Relaxed crystal structures

YNiRuIrPdZn (P4/nmm), relaxed in r2SCAN:
{"group": "P4/nmm", "origin": 2, "cell": {"a": 3.715, "c": 14.071}, "sites": [["Y", "2c", 0.25, 0.25, 0.2888], ["Ni", "2c", 0.25, 0.25, 0.115], ["Ru", "2a", 0.75, 0.25, 0], ["Ir", "2c", 0.25, 0.25, 0.8612], ["Pd", "2c", 0.25, 0.25, 0.6321], ["Zn", "2b", 0.75, 0.25, 0.5]]}

YNiRuIrPdZn (Pm), relaxed in r2SCAN:
{"group": "Pm", "cell": {"a": 5.148, "b": 4.354, "c": 5.104, "beta": 121.5}, "sites": [["Y", "1a", 0, 0, 0], ["Ni", "1a", 0.3338, 0, 0.6727], ["Pd", "1a", 0.6644, 0, 0.3255], ["Ru", "1b", 0.5157, 0.5, -0.0264], ["Ir", "1b", 0.0244, 0.5, 0.4791], ["Zn", "1b", 0.5178, 0.5, 0.4841]]}

YNiRuIrPdZn (Cm), relaxed in r2SCAN:
{"group": "Cm", "cell": {"a": 9.024, "b": 5.463, "c": 44.767, "beta": 91.58}, "sites": [["Ni", "2a", 0.5, 0, 0], ["Ir", "4b", 0.2503, 0.253, 0.0011], ["Y", "2a", 0.0034, 0, 0.0249], ["Ni", "2a", 0.6695, 0, 0.0464], ["Y", "2a", 0.3412, 0, 0.0558], ["Ni", "2a", 0.8382, 0, 0.0903], ["Ir", "4b", 0.5863, 0.2564, 0.0901], ["Y", "2a", 0.335, 0, 0.1248], ["Ni", "2a", 0.0014, 0, 0.1361], ["Y", "2a", 0.6719, 0, 0.1461], ["Ni", "2a", 0.1684, 0, 0.1813], ["Ir", "4b", 0.9186, 0.2502, 0.1814], ["Y", "2a", 0.666, 0, 0.2159], ["Ni", "2a", 0.3349, 0, 0.2269], ["Y", "2a", 0.0039, 0, 0.2378], ["Ni", "2a", 0.5016, 0, 0.2724], ["Ir", "4b", 0.2516, 0.2501, 0.2724], ["Y", "2a", -0.0006, 0, 0.3073], ["Ni", "2a", 0.6684, 0, 0.3179], ["Y", "2a", 0.3374, 0, 0.3289], ["Ni", "2a", 0.8353, 0, 0.3635], ["Ir", "4b", 0.5855, 0.2497, 0.3636], ["Y", "2a", 0.3335, 0, 0.3984], ["Ni", "2a", 0.0011, 0, 0.4091], ["Y", "2a", 0.6718, 0, 0.4199], ["Ni", "2a", 0.1707, 0, 0.4549], ["Ir", "4b", 0.9196, 0.2531, 0.455], ["Y", "2a", 0.6729, 0, 0.4896], ["Ni", "2a", 0.3382, 0, 0.5009], ["Y", "2a", 0.0117, 0, 0.5078], ["Zn", "2a", 0.4889, 0, 0.5516], ["Zn", "2a", 0.9914, 0, 0.5672], ["Pd", "4b", 0.7386, 0.2496, 0.5505], ["Zn", "2a", 0.7845, 0, 0.6049], ["Zn", "2a", 0.2885, 0, 0.6033], ["Pd", "4b", 1.0421, 0.256, 0.6109], ["Zn", "2a", 0.0731, 0, 0.659], ["Zn", "2a", 0.5735, 0, 0.6599], ["Pd", "4b", 0.3206, 0.2494, 0.6556], ["Zn", "2a", 0.382, 0, 0.7064], ["Zn", "2a", 0.8817, 0, 0.7062], ["Pd", "4b", 0.6339, 0.2508, 0.7078], ["Zn", "2a", 0.6821, 0, 0.7567], ["Zn", "2a", 0.1821, 0, 0.7568], ["Pd", "4b", 0.9324, 0.25, 0.7568], ["Zn", "2a", -0.0279, 0, 0.8079], ["Zn", "2a", 0.4721, 0, 0.8079], ["Pd", "4b", 0.2216, 0.2503, 0.8054], ["Ru", "2a", 0.3071, 0, 0.8582], ["Ru", "2a", 0.8074, 0, 0.8584], ["Ru", "4b", 0.5611, 0.2508, 0.858], ["Ru", "2a", 0.646, 0, 0.9049], ["Ru", "2a", 0.1462, 0, 0.9047], ["Ru", "4b", 0.8961, 0.2509, 0.9045], ["Ru", "2a", 0.3201, 0, 0.9532], ["Ru", "2a", 0.8208, 0, 0.9516], ["Ru", "4b", 0.5709, 0.2486, 0.9515]]}

YNiRuIrPdZn (Cm), relaxed in r2SCAN:
{"group": "Cm", "cell": {"a": 9.052, "b": 5.424, "c": 48.718, "beta": 90.24}, "sites": [["Ru", "2a", 0.5, 0, 0], ["Ir", "4b", 0.2447, 0.249, 0.0013], ["Y", "2a", -0.0085, 0, 0.026], ["Ni", "2a", 0.6584, 0, 0.0439], ["Y", "2a", 0.325, 0, 0.0532], ["Ni", "2a", 0.8226, 0, 0.0848], ["Ir", "4b", 0.5699, 0.2543, 0.0846], ["Y", "2a", 0.3156, 0, 0.1166], ["Ni", "2a", -0.018, 0, 0.1269], ["Y", "2a", 0.6493, 0, 0.1363], ["Ni", "2a", 0.1425, 0, 0.1686], ["Ir", "4b", 0.8926, 0.25, 0.1686], ["Y", "2a", 0.6364, 0, 0.2003], ["Ni", "2a", 0.3034, 0, 0.2105], ["Y", "2a", -0.0292, 0, 0.2206], ["Ni", "2a", 0.4648, 0, 0.2524], ["Ir", "4b", 0.2148, 0.2502, 0.2524], ["Y", "2a", -0.0412, 0, 0.2844], ["Ni", "2a", 0.6262, 0, 0.2944], ["Y", "2a", 0.2931, 0, 0.3044], ["Ni", "2a", 0.7873, 0, 0.3363], ["Ir", "4b", 0.5371, 0.2495, 0.3363], ["Y", "2a", 0.2807, 0, 0.3682], ["Ni", "2a", -0.052, 0, 0.3782], ["Y", "2a", 0.6155, 0, 0.3883], ["Ni", "2a", 0.1105, 0, 0.4202], ["Ir", "4b", 0.8616, 0.2499, 0.4202], ["Y", "2a", 0.6107, 0, 0.4519], ["Ni", "2a", 0.2748, 0, 0.4617], ["Y", "2a", -0.0512, 0, 0.4733], ["Ir", "2a", 0.4474, 0, 0.5025], ["Ni", "4b", 0.1978, 0.2464, 0.5029], ["Y", "2a", -0.0516, 0, 0.54], ["Pd", "2a", 0.2772, 0, 0.5482], ["Pd", "2a", 0.6268, 0, 0.5473], ["Pd", "2a", 0.0107, 0, 0.5965], ["Zn", "2a", 0.4794, 0, 0.591], ["Zn", "4b", 0.2452, 0.2675, 0.5909], ["Pd", "2a", 0.3076, 0, 0.6359], ["Pd", "2a", 0.8093, 0, 0.6391], ["Zn", "4b", 0.5605, 0.2443, 0.6404], ["Pd", "2a", 0.6127, 0, 0.6857], ["Pd", "2a", 0.1114, 0, 0.6851], ["Zn", "4b", 0.8606, 0.2533, 0.6838], ["Pd", "2a", 0.9051, 0, 0.7296], ["Pd", "2a", 0.4052, 0, 0.7298], ["Zn", "4b", 0.1565, 0.2494, 0.7311], ["Pd", "2a", 0.2079, 0, 0.7768], ["Pd", "2a", 0.7079, 0, 0.7767], ["Zn", "4b", 0.4564, 0.2506, 0.7753], ["Pd", "2a", 0.4896, 0, 0.8204], ["Pd", "2a", 0.9897, 0, 0.8206], ["Zn", "4b", 0.74, 0.25, 0.8233], ["Ru", "2a", 0.3246, 0, 0.869], ["Ru", "2a", 0.8246, 0, 0.8691], ["Ru", "4b", 0.5702, 0.2492, 0.8693], ["Ru", "2a", 0.6547, 0, 0.9126], ["Ru", "2a", 0.1549, 0, 0.9116], ["Ru", "4b", 0.9038, 0.2504, 0.9117], ["Ru", "2a", 0.3228, 0, 0.957], ["Ru", "2a", 0.8228, 0, 0.9555], ["Ru", "4b", 0.5722, 0.2468, 0.9552]]}

YNiRuIrPdZn (Cm), relaxed in r2SCAN:
{"group": "Cm", "cell": {"a": 8.934, "b": 5.381, "c": 46.569, "beta": 90.4}, "sites": [["Ru", "2a", 0.5, 0, 0], ["Ir", "4b", 0.2506, 0.2481, 0.0001], ["Y", "2a", 0.0002, 0, 0.0278], ["Ni", "2a", 0.6689, 0, 0.0436], ["Y", "2a", 0.3362, 0, 0.0579], ["Ir", "2a", 0.8476, 0, 0.089], ["Ru", "4b", 0.5933, 0.2422, 0.0898], ["Y", "2a", 0.3468, 0, 0.1323], ["Ni", "2a", 0.0126, 0, 0.1319], ["Ni", "2a", 0.6827, 0, 0.1326], ["Ru", "2a", 0.8522, 0, 0.1755], ["Ir", "4b", 0.6016, 0.25, 0.1751], ["Y", "2a", 0.351, 0, 0.2066], ["Ni", "2a", 0.0188, 0, 0.2205], ["Y", "2a", 0.6872, 0, 0.2346], ["Ir", "2a", 0.1969, 0, 0.2657], ["Ru", "4b", 0.9431, 0.2428, 0.2664], ["Y", "2a", 0.6965, 0, 0.309], ["Ni", "2a", 0.0327, 0, 0.3094], ["Ni", "2a", 0.3618, 0, 0.3086], ["Ru", "2a", 0.2023, 0, 0.3523], ["Ir", "4b", 0.9516, 0.2501, 0.3518], ["Y", "2a", 0.7008, 0, 0.3834], ["Ni", "2a", 0.3688, 0, 0.3973], ["Y", "2a", 0.0365, 0, 0.4114], ["Ir", "2a", 0.5478, 0, 0.4423], ["Ru", "4b", 0.2928, 0.2405, 0.4433], ["Y", "2a", 0.0475, 0, 0.4857], ["Ni", "2a", 0.3826, 0, 0.4864], ["Ni", "2a", 0.713, 0, 0.4854], ["Ir", "2a", 0.5482, 0, 0.5294], ["Ru", "4b", 0.3022, 0.2588, 0.5285], ["Y", "2a", 0.0584, 0, 0.56], ["Ni", "2a", 0.726, 0, 0.5751], ["Y", "2a", 0.3951, 0, 0.5873], ["Ru", "2a", 0.8964, 0, 0.6195], ["Ir", "4b", 0.6444, 0.2519, 0.6207], ["Y", "2a", 0.3968, 0, 0.6579], ["Ni", "2a", 0.0531, 0, 0.6636], ["Ni", "2a", 0.7421, 0, 0.6631], ["Pd", "2a", 0.4026, 0, 0.7167], ["Pd", "2a", 0.9009, 0, 0.7114], ["Zn", "4b", 0.6517, 0.25, 0.7056], ["Pd", "2a", 0.6622, 0, 0.7564], ["Pd", "2a", 0.1626, 0, 0.7566], ["Zn", "4b", 0.9151, 0.2426, 0.7618], ["Pd", "2a", 0.9683, 0, 0.8092], ["Pd", "2a", 0.467, 0, 0.8087], ["Zn", "4b", 0.2147, 0.2505, 0.8053], ["Pd", "2a", 0.2518, 0, 0.854], ["Pd", "2a", 0.7517, 0, 0.8539], ["Zn", "4b", 0.5039, 0.2499, 0.857], ["Pd", "2a", 0.5559, 0, 0.9049], ["Pd", "2a", 0.0586, 0, 0.9052], ["Zn", "4b", 0.8047, 0.2495, 0.9019], ["Pd", "2a", 0.8278, 0, 0.949], ["Pd", "2a", 0.3248, 0, 0.9502], ["Zn", "4b", 0.0739, 0.2474, 0.9541]]}

YNiRuIrPdZn (Pm), relaxed in r2SCAN:
{"group": "Pm", "cell": {"a": 5.171, "b": 4.236, "c": 5.055, "beta": 116.61}, "sites": [["Y", "1a", 0, 0, 0], ["Ni", "1a", 0.3835, 0, 0.694], ["Ir", "1a", 0.6188, 0, 0.299], ["Ru", "1b", 0.5119, 0.5, 0.0214], ["Pd", "1b", 0.0155, 0.5, 0.534], ["Zn", "1b", 0.5081, 0.5, 0.5267]]}

YNiRuIrPdZn (P3m1), relaxed in r2SCAN:
{"group": "P3m1", "cell": {"a": 5.277, "c": 51.06}, "sites": [["Ni", "3d", 0.4977, 0.5023, 0], ["Y", "1a", 0, 0, 0.0198], ["Ir", "1c", "2/3", "1/3", 0.039], ["Y", "1b", "1/3", "2/3", 0.0496], ["Ir", "3d", 0.8347, 0.1653, 0.0809], ["Y", "1b", "1/3", "2/3", 0.1129], ["Ir", "1a", 0, 0, 0.1244], ["Y", "1c", "2/3", "1/3", 0.1342], ["Ir", "3d", 0.1672, 0.8328, 0.167], ["Y", "1c", "2/3", "1/3", 0.198], ["Ir", "1b", "1/3", "2/3", 0.2105], ["Y", "1a", 0, 0, 0.219], ["Ir", "3d", 0.5009, 0.4991, 0.2524], ["Y", "1a", 0, 0, 0.2813], ["Zn", "1c", "2/3", "1/3", 0.2943], ["Y", "1b", "1/3", "2/3", 0.306], ["Pd", "3d", 0.8343, 0.1657, 0.3347], ["Y", "1b", "1/3", "2/3", 0.3767], ["Pd", "1a", 0, 0, 0.38], ["Pd", "1c", "2/3", "1/3", 0.3802], ["Zn", "3d", 0.8334, 0.1666, 0.421], ["Y", "1b", "1/3", "2/3", 0.4638], ["Pd", "1a", 0, 0, 0.4625], ["Pd", "1c", "2/3", "1/3", 0.4624], ["Zn", "3d", 0.8333, 0.1667, 0.5043], ["Y", "1b", "1/3", "2/3", 0.5457], ["Pd", "1a", 0, 0, 0.546], ["Pd", "1c", "2/3", "1/3", 0.546], ["Zn", "3d", 0.8332, 0.1668, 0.5876], ["Y", "1b", "1/3", "2/3", 0.6278], ["Pd", "1a", 0, 0, 0.6294], ["Pd", "1c", "2/3", "1/3", 0.6295], ["Zn", "3d", 0.8335, 0.1665, 0.671], ["Y", "1b", "1/3", "2/3", 0.7072], ["Pd", "1a", 0, 0, 0.7126], ["Pd", "1c", "2/3", "1/3", 0.7127], ["Ir", "1b", "1/3", "2/3", 0.7582], ["Ni", "3d", 0.8326, 0.1674, 0.7561], ["Ni", "1c", "2/3", "1/3", 0.7974], ["Ru", "3d", 0.1636, 0.8364, 0.7977], ["Ni", "1b", "1/3", "2/3", 0.8386], ["Ru", "3d", 0.8289, 0.1711, 0.8388], ["Ni", "1c", "2/3", "1/3", 0.8808], ["Ru", "3d", 0.1709, 0.8291, 0.8802], ["Ni", "1b", "1/3", "2/3", 0.9212], ["Ru", "3d", 0.8353, 0.1647, 0.9216], ["Ru", "1c", "2/3", "1/3", 0.9612], ["Ni", "3d", 0.166, 0.834, 0.962]]}

YNiRuIr (Cm), relaxed in r2SCAN:
{"group": "Cm", "cell": {"a": 9.02, "b": 5.209, "c": 8.836, "beta": 109.98}, "sites": [["Ru", "2a", 0.5, 0, 0], ["Ir", "4b", 0.2508, 0.2502, 0.0004], ["Y", "2a", 0.0614, 0, 0.1769], ["Ni", "2a", 0.4221, 0, 0.2565], ["Y", "2a", 0.7818, 0, 0.3362], ["Ir", "2a", 0.338, 0, 0.5141], ["Ru", "4b", 0.5895, 0.2472, 0.5152], ["Y", "2a", 0.9207, 0, 0.7568], ["Ni", "2a", 0.2539, 0, 0.7555], ["Ni", "2a", 0.5883, 0, 0.7593]]}

YNiRuIrPdZn (P21/c), relaxed in r2SCAN:
{"group": "P2_1/c", "cell": {"a": 12.712, "b": 9.065, "c": 10.189, "beta": 105.56}, "sites": [["Y", "4e", 0.0013, 0.24, 0.1112], ["Y", "4e", 0.2958, 0.2482, 0.2251], ["Y", "4e", 0.2934, 0.7437, 0.4755], ["Ni", "4e", 0.1802, 0.0032, 0.81], ["Ni", "4e", 0.1816, 0.5018, 0.8123], ["Ni", "4e", 0.3364, 0.0888, 0.9923], ["Ru", "4e", 0.0005, 0.561, 0.1419], ["Ru", "4e", 0.0013, 0.5754, 0.6567], ["Ru", "4e", 0.1669, 0.0006, 0.5556], ["Ir", "4e", 0.1618, 0.0006, 0.0538], ["Ir", "4e", 0.165, 0.249, 0.4268], ["Ir", "4e", 0.1661, 0.7473, 0.1865], ["Pd", "4e", 0.5002, 0.0845, 0.8842], ["Pd", "4e", 0.4992, 0.0837, 0.3748], ["Pd", "4e", 0.498, 0.7459, 0.3729], ["Zn", "4e", 0.3443, 0.5775, 0.2413], ["Zn", "4e", 0.3452, 0.0863, 0.4931], ["Zn", "4e", 0.3445, 0.5821, 0.7364]]}
